Relaxed structures: C2/c Nb2O5(100) on Fd-3m CoAl2O4(111)

2 cells of Nb2O5(100) on 2 of CoAl2O4(111), with [001] along [10-1]; the film is strained by +2.9% and +1.5% in the plane and −1.5% along its normal. The learned potential PET-MAD placed the film on the substrate, for up to three pairs of terminations. DFT then relaxed up to 6 Å on each side of the interface, with the rest of the substrate held and the rest of the film rigid, and the same atoms of each slab alone.

The interface (32 Al, 16 Co, 24 Nb and 124 O atoms), relaxed in r2SCAN+rVV10:
196
Lattice="5.7049 0 0 0 9.8811 0 0 0 51.84" pbc="T T F"
O 3.497 2.954 6.63
Co 3.977 4.38 7.742
Al 2.922 1.982 7.899
Co 0.014 0.036 8.576
O 1.588 1.062 8.759
O 4.103 0.99 8.891
O 4.412 5.747 8.951
O 0.009 8.125 8.983
O 2.784 8.288 9.057
O 2.813 3.254 9.169
O 5.609 3.371 9.155
Al 4.222 7.389 9.774
Al 2.874 0.005 10.007
Al 1.354 2.588 10.051
Al 1.383 7.635 10.063
Al 4.23 2.523 10.155
Al 5.468 4.9 10.159
O 0.082 6.554 10.894
O 2.8 1.614 11.005
O 2.814 6.805 11.075
O 4.119 8.982 11.118
O 5.681 1.839 11.155
O 1.177 4.081 11.189
O 1.576 9.065 11.179
O 4.347 4.019 11.304
Co 5.654 0.018 11.819
Co 2.751 5.017 11.789
Al 2.88 8.249 12.344
Al 5.691 3.296 12.417
Co 0.005 6.59 12.904
Co 2.846 1.641 12.95
O 1.263 2.565 13.606
O 4.442 2.565 13.606
O 0 4.752 13.606
O 1.59 7.505 13.606
O 4.115 7.505 13.606
O 2.852 9.692 13.606
O 0 0 13.74
O 2.852 4.941 13.74
Al 0 1.647 14.704
Al 1.426 4.117 14.704
Al 4.279 4.117 14.704
Al 2.852 6.587 14.704
Al 1.426 9.058 14.704
Al 4.279 9.058 14.704
O 0 3.294 15.668
O 2.852 8.234 15.668
O 1.263 0.729 15.802
O 4.442 0.729 15.802
O 2.852 3.482 15.802
O 1.59 5.67 15.802
O 4.115 5.67 15.802
O 0 8.423 15.802
Co 2.852 1.647 16.451
Co 0 6.587 16.451
Al 0 0 17.033
Al 2.852 4.941 17.033
Co 0 3.294 17.615
Co 2.852 8.234 17.615
O 0 1.458 18.264
O 1.59 4.212 18.264
O 4.115 4.212 18.264
O 2.852 6.399 18.264
O 1.263 9.152 18.264
O 4.442 9.152 18.264
O 2.852 1.647 18.398
O 0 6.587 18.398
Al 1.426 0.823 19.362
Al 4.279 0.823 19.362
Al 2.852 3.294 19.362
Al 1.426 5.764 19.362
Al 4.279 5.764 19.362
Al 0 8.234 19.362
O 0 0 20.326
O 2.852 4.941 20.326
O 2.852 0.189 20.46
O 1.59 2.376 20.46
O 4.115 2.376 20.46
O 0 5.129 20.46
O 1.263 7.316 20.46
O 4.442 7.316 20.46
Co 5.702 3.298 21.13
Co 2.86 8.229 21.161
Al 2.838 1.655 21.67
Al 0.017 6.582 21.706
Co 2.79 4.901 22.272
Co 5.603 9.799 22.276
O 1.482 0.931 22.801
O 4.041 0.863 22.938
O 2.825 3.072 22.931
O 1.245 5.85 22.921
O 4.429 5.758 22.854
O 5.658 8.004 22.984
O 5.647 3.263 23.08
O 2.943 8.244 23.154
Al 2.617 0.011 23.886
Al 1.375 2.45 23.976
Al 5.696 4.935 24.015
Al 4.216 7.16 24.005
Al 4.207 2.379 24.088
Al 1.364 7.39 24.255
O 2.725 1.532 24.951
O 5.617 6.525 25.012
O 5.659 1.792 25.139
O 1.277 4.045 25.074
O 2.845 6.653 25.068
O 1.56 9.022 25.063
O 4.399 3.957 25.179
Co 2.846 4.952 25.864
Al 0.078 3.318 26.212
Co 1.264 0.574 26.266
O 1.32 2.333 27.143
O 5.559 4.271 27.74
O 2.888 4.568 27.845
O 0.269 9.4 27.823
O 2.993 9.597 28.01
O 0.339 6.839 28.632
O 3.205 6.985 28.581
Nb 1.849 8.293 28.63
Nb 1.998 3.122 28.683
Nb 4.641 5.649 28.656
Nb 4.813 0.609 28.908
O 3.509 2.101 28.908
O 0.431 1.741 29.348
O 4.482 5.023 30.419
O 1.648 8.733 30.434
O 1.585 3.859 30.485
O 4.489 9.717 30.577
O 2.56 1.643 31.793
O 2.59 6.606 31.817
O 5.441 7.108 31.816
O 5.385 2.168 31.854
Nb 1.151 3.169 32.169
Nb 4.023 5.6 32.212
Nb 1.173 8.096 32.215
Nb 4.001 0.678 32.252
O 3.12 4.055 32.97
O 0.257 4.721 32.978
O 3.101 8.996 33.004
O 0.279 9.639 32.986
O 4.226 1.575 34.078
O 1.377 2.248 34.079
O 4.226 6.516 34.078
O 1.377 7.189 34.079
Nb 0.493 0.682 34.853
Nb 3.338 3.124 34.858
Nb 0.493 5.623 34.853
Nb 3.338 8.065 34.858
O 4.788 4.112 35.242
O 4.788 9.053 35.242
O 1.94 4.658 35.25
O 1.94 9.598 35.25
O 5.688 1.361 36.572
O 2.821 2.456 36.572
O 5.688 6.301 36.572
O 2.821 7.397 36.572
O 0.851 4.099 37.89
O 3.706 4.654 37.901
O 0.851 9.039 37.89
O 3.706 9.595 37.901
Nb 5.16 0.693 38.283
Nb 2.299 3.137 38.287
Nb 5.16 5.634 38.283
Nb 2.299 8.078 38.287
O 1.418 1.574 39.064
O 4.279 2.248 39.062
O 1.418 6.515 39.064
O 4.279 7.189 39.062
O 2.519 4.046 40.15
O 5.376 4.718 40.151
O 2.519 8.986 40.15
O 5.376 9.659 40.151
Nb 1.645 0.671 40.921
Nb 4.5 3.151 40.918
Nb 1.645 5.612 40.921
Nb 4.5 8.092 40.918
O 3.086 1.649 41.322
O 0.236 2.177 41.328
O 3.086 6.59 41.322
O 0.236 7.118 41.328
O 1.181 0.024 42.663
O 4.032 3.802 42.66
O 1.181 4.965 42.663
O 4.032 8.743 42.66
Nb 1.089 0.562 44.464
O 2.634 1.948 44.493
O 5.488 1.889 44.487
Nb 3.942 3.264 44.461
Nb 1.089 5.503 44.464
O 5.488 6.83 44.487
O 2.634 6.889 44.493
Nb 3.942 8.204 44.461
O 5.588 4.302 45.205
O 2.74 4.479 45.198
O 5.588 9.243 45.205
O 2.74 9.42 45.198

The strained slab of C2/c Nb2O5(100) alone (24 Nb and 60 O atoms), relaxed in r2SCAN+rVV10:
84
Lattice="5.7049 0 0 0 9.8811 0 0 0 30.72" pbc="T T F"
O 0.061 4.293 6.732
O 2.914 4.466 6.731
O 0.061 9.234 6.731
O 2.914 9.408 6.732
Nb 4.571 0.559 7.467
O 0.17 1.881 7.477
O 3.023 1.938 7.477
Nb 1.719 3.26 7.466
Nb 4.571 5.499 7.467
O 0.17 6.822 7.478
O 3.023 6.878 7.477
Nb 1.719 8.2 7.466
O 4.481 0.004 9.273
O 1.629 3.814 9.271
O 4.481 4.945 9.273
O 1.629 8.755 9.272
O 2.577 1.651 10.607
O 5.429 2.168 10.61
O 2.577 6.591 10.607
O 5.429 7.108 10.61
Nb 4.022 0.663 11.004
Nb 1.171 3.153 11.002
Nb 4.022 5.603 11.004
Nb 1.171 8.094 11.002
O 3.124 4.052 11.78
O 0.275 4.709 11.778
O 3.124 8.992 11.78
O 0.275 9.65 11.778
O 4.238 1.576 12.87
O 1.39 2.248 12.871
O 4.238 6.516 12.87
O 1.39 7.189 12.871
Nb 0.505 0.683 13.645
Nb 3.351 3.125 13.65
Nb 0.505 5.623 13.645
Nb 3.351 8.065 13.65
O 4.8 4.113 14.033
O 1.953 4.658 14.042
O 4.8 9.053 14.033
O 1.953 9.599 14.042
O 5.7 1.361 15.363
O 2.833 2.457 15.364
O 5.7 6.302 15.363
O 2.833 7.397 15.364
O 0.863 4.099 16.682
O 3.718 4.654 16.692
O 0.863 9.04 16.682
O 3.718 9.595 16.692
Nb 5.172 0.693 17.075
Nb 2.312 3.138 17.079
Nb 5.172 5.634 17.075
Nb 2.312 8.078 17.079
O 1.431 1.575 17.856
O 4.291 2.249 17.854
O 1.431 6.515 17.856
O 4.291 7.189 17.854
O 2.532 4.046 18.942
O 5.388 4.719 18.943
O 2.532 8.986 18.942
O 5.388 9.659 18.943
Nb 1.657 0.671 19.713
Nb 4.512 3.152 19.71
Nb 1.657 5.612 19.713
Nb 4.512 8.092 19.71
O 3.098 1.649 20.114
O 0.249 2.177 20.12
O 3.098 6.59 20.114
O 0.249 7.118 20.12
O 1.193 0.025 21.455
O 4.045 3.803 21.452
O 1.193 4.965 21.455
O 4.045 8.743 21.452
Nb 1.101 0.562 23.256
O 2.646 1.949 23.285
O 5.5 1.889 23.279
Nb 3.954 3.264 23.252
Nb 1.101 5.503 23.256
O 5.5 6.83 23.279
O 2.646 6.889 23.285
Nb 3.954 8.204 23.252
O 5.6 4.303 23.997
O 2.752 4.48 23.99
O 5.6 9.243 23.997
O 2.752 9.42 23.99

The interface (32 Al, 16 Co, 24 Nb and 124 O atoms), relaxed in r2SCAN+rVV10:
196
Lattice="5.7049 0 0 0 9.8811 0 0 0 51.84" pbc="T T F"
O 0.634 7.899 6.632
Co 1.117 9.325 7.745
Al 0.065 6.923 7.902
Co 2.865 4.976 8.58
O 4.44 6 8.761
O 1.248 5.93 8.891
O 1.556 0.803 8.957
O 2.86 3.181 8.983
O 5.634 3.349 9.063
O 5.665 8.195 9.172
O 2.756 8.313 9.157
Al 1.367 2.448 9.776
Al 0.02 4.945 10.011
Al 4.235 2.695 10.068
Al 4.205 7.527 10.052
Al 1.376 7.465 10.157
Al 2.613 9.84 10.162
O 2.935 1.612 10.896
O 5.653 6.555 11.007
O 5.666 1.865 11.08
O 1.264 4.042 11.122
O 4.428 4.125 11.182
O 2.826 6.78 11.157
O 4.032 9.019 11.188
O 1.494 8.958 11.307
Co 5.603 0.077 11.791
Co 2.801 4.958 11.822
Al 0.027 3.308 12.348
Al 2.839 8.237 12.421
Co 2.858 1.649 12.906
Co 5.698 6.581 12.953
O 1.263 2.565 13.608
O 4.442 2.565 13.608
O 0 4.752 13.608
O 1.59 7.505 13.608
O 4.115 7.505 13.608
O 2.852 9.692 13.608
O 0 0 13.741
O 2.852 4.941 13.741
Al 0 1.647 14.706
Al 1.426 4.117 14.706
Al 4.279 4.117 14.706
Al 2.852 6.587 14.706
Al 1.426 9.058 14.706
Al 4.279 9.058 14.706
O 0 3.294 15.67
O 2.852 8.234 15.67
O 1.263 0.729 15.803
O 4.442 0.729 15.803
O 2.852 3.482 15.803
O 1.59 5.67 15.803
O 4.115 5.67 15.803
O 0 8.423 15.803
Co 2.852 1.647 16.452
Co 0 6.587 16.452
Al 0 0 17.035
Al 2.852 4.941 17.035
Co 0 3.294 17.617
Co 2.852 8.234 17.617
O 0 1.458 18.266
O 1.59 4.212 18.266
O 4.115 4.212 18.266
O 2.852 6.399 18.266
O 1.263 9.152 18.266
O 4.442 9.152 18.266
O 2.852 1.647 18.399
O 0 6.587 18.399
Al 1.426 0.823 19.364
Al 4.279 0.823 19.364
Al 2.852 3.294 19.364
Al 1.426 5.764 19.364
Al 4.279 5.764 19.364
Al 0 8.234 19.364
O 0 0 20.328
O 2.852 4.941 20.328
O 2.852 0.189 20.461
O 1.59 2.376 20.461
O 4.115 2.376 20.461
O 0 5.129 20.461
O 1.263 7.316 20.461
O 4.442 7.316 20.461
Co 2.849 8.239 21.132
Co 0.008 3.288 21.163
Al 2.869 1.642 21.708
Al 5.69 6.596 21.672
Co 2.751 4.86 22.277
Co 5.641 9.843 22.273
O 4.335 5.872 22.804
O 1.575 0.819 22.856
O 4.097 0.911 22.922
O 1.189 5.804 22.941
O 5.677 8.013 22.933
O 2.806 3.065 22.986
O 2.793 8.204 23.082
O 0.089 3.305 23.156
Al 5.47 4.954 23.889
Al 1.363 2.222 24.006
Al 4.228 7.392 23.978
Al 2.843 9.877 24.015
Al 1.355 7.321 24.09
Al 4.216 2.451 24.257
O 2.764 1.586 25.013
O 5.579 6.475 24.953
O 5.697 1.715 25.069
O 4.412 4.083 25.066
O 2.808 6.734 25.142
O 4.13 8.988 25.074
O 1.546 8.899 25.18
Co 5.699 0.013 25.864
Al 2.931 8.263 26.213
Co 4.121 5.519 26.27
O 4.175 7.281 27.143
O 2.706 9.219 27.74
O 3.116 4.468 27.823
O 0.035 9.52 27.846
O 0.134 4.668 28.005
O 3.194 1.905 28.628
O 0.355 2.057 28.58
Nb 4.7 3.361 28.628
Nb 1.789 0.718 28.653
Nb 4.848 8.074 28.684
Nb 1.958 5.559 28.907
O 0.655 7.053 28.91
O 3.281 6.691 29.346
O 1.627 0.095 30.418
O 4.498 3.803 30.432
O 4.433 8.812 30.484
O 1.631 4.788 30.576
O 5.438 1.679 31.814
O 2.584 2.18 31.814
O 5.408 6.596 31.791
O 2.527 7.122 31.852
Nb 1.166 0.673 32.211
Nb 4.021 3.168 32.212
Nb 1.144 5.631 32.25
Nb 3.999 8.123 32.168
O 0.244 4.068 33.002
O 3.127 4.711 32.984
O 0.263 9.008 32.968
O 3.105 9.674 32.977
O 1.369 1.588 34.076
O 4.226 2.261 34.077
O 1.369 6.529 34.076
O 4.226 7.202 34.077
Nb 3.341 0.695 34.851
Nb 0.481 3.137 34.856
Nb 3.341 5.636 34.851
Nb 0.481 8.078 34.856
O 1.931 4.125 35.24
O 4.788 4.671 35.248
O 1.931 9.066 35.24
O 4.788 9.611 35.248
O 2.831 1.374 36.57
O 5.669 2.469 36.57
O 2.831 6.314 36.57
O 5.669 7.41 36.57
O 3.699 4.112 37.888
O 0.849 4.667 37.899
O 3.699 9.052 37.888
O 0.849 9.607 37.899
Nb 2.303 0.706 38.281
Nb 5.147 3.15 38.285
Nb 2.303 5.647 38.281
Nb 5.147 8.091 38.285
O 4.266 1.587 39.062
O 1.422 2.261 39.06
O 4.266 6.528 39.062
O 1.422 7.202 39.06
O 5.367 4.059 40.148
O 2.519 4.731 40.149
O 5.367 8.999 40.148
O 2.519 9.672 40.149
Nb 4.493 0.684 40.919
Nb 1.643 3.164 40.917
Nb 4.493 5.625 40.919
Nb 1.643 8.105 40.917
O 0.229 1.662 41.32
O 3.084 2.19 41.326
O 0.229 6.603 41.32
O 3.084 7.131 41.326
O 4.029 0.037 42.661
O 1.176 3.815 42.658
O 4.029 4.978 42.661
O 1.176 8.756 42.658
Nb 3.937 0.575 44.462
O 2.631 1.902 44.485
O 5.482 1.961 44.491
Nb 1.085 3.277 44.459
Nb 3.937 5.515 44.462
O 2.631 6.843 44.485
O 5.482 6.902 44.491
Nb 1.085 8.217 44.459
O 2.731 4.315 45.203
O 5.588 4.492 45.196
O 2.731 9.256 45.203
O 5.588 9.433 45.196
